Relaxed point defects in Ba2La2O5 (Pnma)

Each is one defect in a periodic cell, named by the atoms that it adds and removes. Nearby atoms may have rearranged, and its site needn't be the most stable one. Unless it was free, the lattice is the bulk crystal's, which may come from another functional.

N in place of one O atom (Ba16La16NO39, charge -1), relaxed in r2SCAN:
72
Lattice="-6.5805 0 6.5788 6.5805 0 6.5788 0 17.2249 0" pbc="T T T"
La -0.017 0.016 0.019
La -0.017 8.595 0.021
O -0.326 2.39 0.677
O -0.324 6.221 0.673
O 1.393 9.086 1.898
O 1.393 16.752 1.897
O 0.59 12.919 2.394
La 2.89 12.916 2.99
Ba 0.324 1.952 3.234
Ba 0.324 6.665 3.229
La -3.281 8.618 3.284
La -3.281 17.22 3.287
Ba -0.277 10.527 3.377
Ba -0.275 15.312 3.378
La -2.954 4.305 3.578
O 3.633 11.031 3.939
O 3.633 14.804 3.936
O -2.976 11.028 3.956
O -2.976 14.808 3.953
O -0.684 4.309 4.135
O -1.362 0.433 4.654
O -1.364 8.179 4.654
O -4.658 0.399 5.215
O 1.914 0.37 5.186
O -4.66 8.212 5.213
O 1.912 8.24 5.183
N 2.639 4.311 5.642
O -3.923 4.31 5.699
O 0.331 11.04 5.927
O 0.33 14.796 5.93
La 0.367 4.305 6.246
La -6.231 4.304 6.281
Ba -3.598 10.531 6.489
Ba 3.016 10.528 6.48
Ba -3.597 15.306 6.487
Ba 3.019 15.309 6.476
La -0.001 8.632 6.575
La -0.002 17.205 6.574
Ba -2.998 1.928 6.655
Ba 3.509 1.95 6.663
Ba -2.999 6.689 6.662
Ba 3.511 6.671 6.67
La -0.403 12.917 6.892
La 6.169 12.917 6.885
O -0.298 2.345 7.22
O -0.299 6.267 7.216
O -2.707 12.919 7.475
O 3.871 12.92 7.466
O -1.902 9.089 7.951
O 4.707 9.154 7.997
O -1.904 16.749 7.951
O 4.707 16.685 7.998
O 1.398 9.076 8.476
O 1.399 16.763 8.477
O 0.59 12.919 8.991
O -3.6 2.356 9.186
O 2.942 2.37 9.244
O 2.941 6.241 9.248
O -3.598 6.255 9.191
La 2.893 12.917 9.564
Ba 0.273 1.915 9.762
Ba 0.272 6.701 9.756
La -3.281 8.617 9.853
La -3.283 17.221 9.854
Ba -0.269 10.525 9.976
Ba -0.27 15.314 9.976
La -2.898 4.304 10.173
O -0.542 4.31 10.739
O -1.366 0.409 11.241
O -1.366 8.201 11.241
O 0.311 11.023 12.511
O 0.311 14.812 12.511

N in place of one O atom (Ba16La16NO39, charge +1), loosely relaxed in r2SCAN:
72
Lattice="-6.5805 0 6.5788 6.5805 0 6.5788 0 17.2249 0" pbc="T T T"
O -0.323 2.354 0.646
O -0.422 6.142 0.614
O 1.403 9.072 1.819
O 1.42 16.804 1.893
O 0.72 12.924 2.307
O 2.779 6.367 2.86
Ba 0.06 6.71 3.078
Ba 0.283 1.885 3.179
Ba -0.343 10.591 3.217
La 3.218 8.791 3.279
La -3.272 17.212 3.284
La 3.307 17.216 3.31
La -3.327 8.565 3.359
Ba -0.233 15.301 3.376
La 3.595 4.368 3.643
La -2.913 4.236 3.669
O -3.091 10.98 3.915
O 3.861 11.091 3.917
O -2.906 14.81 3.929
O 3.626 14.818 3.936
O -0.584 4.313 4.151
O -1.348 0.369 4.659
O -1.513 8.041 4.818
O 1.346 9.614 5.033
O 1.937 0.371 5.22
O -4.631 0.481 5.191
O -4.796 8.06 5.178
N 0.694 10.815 5.732
O -3.904 4.298 5.782
O 2.662 4.329 5.751
O 0.289 14.744 5.959
La -6.228 4.223 6.252
La 0.351 4.275 6.271
La 6.542 8.598 6.549
Ba -3.623 10.571 6.473
Ba 3.319 10.557 6.484
Ba -3.454 15.295 6.468
Ba 3.01 15.289 6.496
La -6.536 17.182 6.541
La 0.015 17.2 6.573
Ba -3.028 1.882 6.743
Ba 3.584 1.888 6.67
La -0.134 8.567 6.674
Ba 3.593 6.62 6.805
Ba -3.133 6.677 6.762
La -0.256 12.76 6.761
La 6.263 13.001 6.839
O -0.327 2.372 7.193
O -0.364 6.188 7.277
O -2.547 12.868 7.406
O 4.005 12.924 7.51
O 4.707 16.745 7.941
O -1.87 16.815 7.99
O 4.742 8.876 8.104
O -1.939 9.125 8.051
O 1.359 8.803 8.477
O 1.418 16.738 8.469
O 0.647 12.86 8.883
O 2.977 2.38 9.21
O -3.626 2.448 9.282
O 3.002 6.148 9.293
La -3.578 12.923 9.528
La 2.916 12.958 9.546
Ba 0.257 1.88 9.749
Ba 0.236 6.652 9.834
Ba -0.279 15.266 9.868
Ba -0.17 10.546 9.966
O -0.668 4.269 10.751
O -1.346 0.399 11.236
O -1.685 8.174 11.43
O 0.456 14.817 12.404
O 0.25 10.978 12.546

N in place of one O atom (Ba16La16NO39, charge +3, atomic moments summing to 1.4 μB), loosely relaxed in r2SCAN:
72
Lattice="-6.5805 0 6.5788 6.5805 0 6.5788 0 17.2249 0" pbc="T T T"
O -0.375 2.4 0.604
O -0.376 6.195 0.665
N 1.556 9.844 1.617
O 1.4 16.83 1.852
O 0.513 13.018 2.426
La 2.888 12.867 2.99
Ba 0.233 1.884 3.167
Ba 0.195 6.585 3.244
La 3.257 0.009 3.266
Ba -0.251 15.398 3.412
Ba -0.473 10.703 3.466
La -2.964 4.207 3.586
O -3.05 11.047 3.739
O 3.561 14.769 3.845
O 3.739 10.956 4.006
O -2.933 14.832 4.01
O -0.651 4.311 4.131
O -1.399 8.328 4.632
O -1.458 0.529 4.712
O 1.835 0.466 5.145
O 1.955 8.211 5.133
O -4.754 0.39 5.169
O -4.636 8.41 5.28
O 2.652 4.33 5.626
O -3.954 4.288 5.676
O 0.402 14.838 5.913
O -0.017 11.003 6.049
La 0.357 4.155 6.217
Ba -2.97 10.506 6.275
Ba 3.066 15.382 6.399
La 0.056 8.515 6.492
Ba -3.601 15.319 6.532
La 6.541 0.003 6.589
Ba 3.525 1.895 6.64
Ba -2.977 6.615 6.602
Ba 2.958 10.585 6.551
La -0.021 17.222 6.582
Ba -3.078 1.858 6.668
Ba 3.432 6.593 6.718
La -0.394 13.082 6.947
La 6.202 12.93 6.952
O -0.278 6.159 7.089
O -0.399 2.374 7.26
O -5.589 10.639 7.389
O 3.982 12.965 7.416
O -2.687 12.885 7.494
O 4.819 9.126 7.912
O -1.778 8.929 8.035
O -1.887 16.724 7.99
O 4.677 16.797 8.007
O 1.463 8.988 8.352
O 1.373 16.721 8.473
O 0.611 12.887 9.037
O -3.747 6.345 9.118
O -3.627 2.437 9.234
O 2.85 2.399 9.171
O 2.954 6.215 9.268
La 2.912 13.071 9.503
Ba 0.278 6.548 9.605
Ba -0.227 10.463 9.695
Ba 0.192 1.855 9.774
La 3.273 8.582 9.808
La -3.188 8.587 9.923
La 3.253 17.222 9.871
Ba -0.32 15.334 9.999
La -2.968 4.339 10.103
O -0.677 4.315 10.711
O -1.303 8.102 11.161
O -1.468 0.338 11.293
O 0.247 14.732 12.597
La 0.336 4.238 12.798
La -0.085 8.315 13.029

N in place of one O atom (Ba16La16NO39, atomic moments summing to 0.8 μB), relaxed in r2SCAN:
72
Lattice="-6.5805 0 6.5788 6.5805 0 6.5788 0 17.2249 0" pbc="T T T"
O -0.338 2.402 0.636
O -0.325 6.211 0.637
N 1.492 8.993 1.799
O 1.375 16.783 1.895
O 0.585 12.922 2.398
La 2.89 12.897 2.975
Ba 0.266 1.914 3.184
Ba 0.28 6.676 3.196
La -3.293 17.218 3.292
La 3.28 17.223 3.282
Ba -0.313 10.552 3.391
Ba -0.283 15.309 3.374
La -2.915 4.311 3.603
O -2.964 11.014 3.881
O 3.625 11.016 3.949
O -2.968 14.817 3.937
O 3.598 14.811 3.916
O -0.61 4.293 4.17
O -1.382 0.435 4.666
O -1.399 8.192 4.669
O -4.729 8.135 5.103
O -4.672 0.44 5.199
O 1.908 0.433 5.195
O 1.91 8.185 5.18
O -3.885 4.331 5.71
O 2.681 4.298 5.694
O 0.295 11.019 5.917
O 0.332 14.822 5.92
La -6.191 4.306 6.271
La 0.376 4.304 6.271
Ba -3.502 10.536 6.442
Ba 3.002 10.533 6.49
Ba -3.583 15.307 6.484
Ba 3.017 15.312 6.464
La 0.002 8.597 6.568
La -0.004 17.22 6.57
Ba -3.009 1.922 6.663
Ba 3.556 1.912 6.685
Ba -3.082 6.744 6.712
Ba 3.566 6.69 6.662
La -0.392 12.928 6.876
La 6.199 12.9 6.869
O -0.322 2.399 7.228
O -0.35 6.209 7.205
O -2.695 12.917 7.457
O 3.896 12.928 7.452
O 4.697 9.058 7.945
O -1.841 9.078 8.009
O -1.916 16.78 7.952
O 4.666 16.791 7.956
O 1.411 9.056 8.442
O 1.376 16.789 8.486
O 0.599 12.93 8.965
O -3.626 2.393 9.204
O 2.964 2.403 9.233
O 2.95 6.195 9.193
O -3.575 6.198 9.274
La 2.897 12.927 9.54
Ba 0.265 6.7 9.749
Ba 0.281 1.912 9.772
La 3.291 8.596 9.836
La -3.272 8.624 9.875
Ba -0.255 10.538 9.929
Ba -0.297 15.309 9.956
La -2.893 4.278 10.182
O -0.587 4.313 10.751
O -1.385 0.425 11.235
O -1.411 8.205 11.276
O 0.363 11.016 12.481
O 0.309 14.816 12.503
La -0.008 0.001 13.145
La 0.007 8.622 13.126

N in place of one O atom (Ba16La16NO39, charge +2, atomic moments summing to 0.7 μB), loosely relaxed in r2SCAN:
72
Lattice="-6.5805 0 6.5788 6.5805 0 6.5788 0 17.2249 0" pbc="T T T"
La -0.272 13.036 0.317
O -0.397 6.125 0.592
O -0.339 2.349 0.665
O 1.352 9.042 1.897
O 1.431 16.792 1.889
O 0.724 12.9 2.39
Ba 0.095 6.653 3.057
Ba 0.281 1.869 3.188
Ba -0.417 10.548 3.182
La -3.274 17.219 3.272
La 3.309 17.208 3.31
Ba -0.236 15.325 3.39
La -2.921 4.207 3.647
La 3.602 4.336 3.621
O -3.139 10.975 3.921
O -2.906 14.804 3.913
O 3.652 14.812 3.953
O -0.6 4.296 4.16
O -1.371 0.359 4.681
O -1.414 8.134 4.721
O 4.859 8.207 4.894
O 1.408 9.699 5.115
O 1.921 0.359 5.208
O -4.656 0.499 5.168
O -4.767 8.103 5.181
O 2.658 4.321 5.728
N 0.858 10.819 5.707
O -3.911 4.281 5.755
O 0.256 14.739 5.977
La -6.226 4.178 6.239
La 0.356 4.25 6.263
Ba 3.538 10.578 6.424
Ba -3.431 15.343 6.44
Ba -3.674 10.597 6.471
Ba 3.03 15.306 6.5
La 6.563 8.541 6.566
La -6.534 17.191 6.552
La 0.02 17.211 6.582
Ba -3.026 1.873 6.732
Ba 3.582 1.871 6.651
Ba -3.156 6.627 6.734
La -0.175 8.481 6.678
Ba 3.614 6.574 6.791
La -0.301 12.832 6.809
O -0.326 2.373 7.192
O -0.381 6.196 7.266
O -2.566 12.901 7.371
O 4.052 12.939 7.53
O -1.965 9.101 7.961
O 4.726 16.724 7.956
O -1.846 16.818 8.014
O 4.752 8.888 8.102
O 1.316 8.842 8.452
O 1.436 16.715 8.453
O 0.609 12.88 8.885
O 2.965 2.375 9.186
O -3.634 2.435 9.269
O 2.969 6.152 9.295
O -3.759 6.352 9.381
La -3.558 12.943 9.519
La 2.91 12.971 9.534
Ba 0.25 1.865 9.752
Ba 0.273 6.597 9.84
La -3.319 8.76 9.8
La 3.24 8.56 9.906
Ba -0.258 15.301 9.915
Ba -0.14 10.563 9.997
O -2.706 11.06 10.41
O -0.668 4.254 10.742
O -1.366 0.412 11.262
O 0.495 14.821 12.423
O 0.152 10.955 12.606
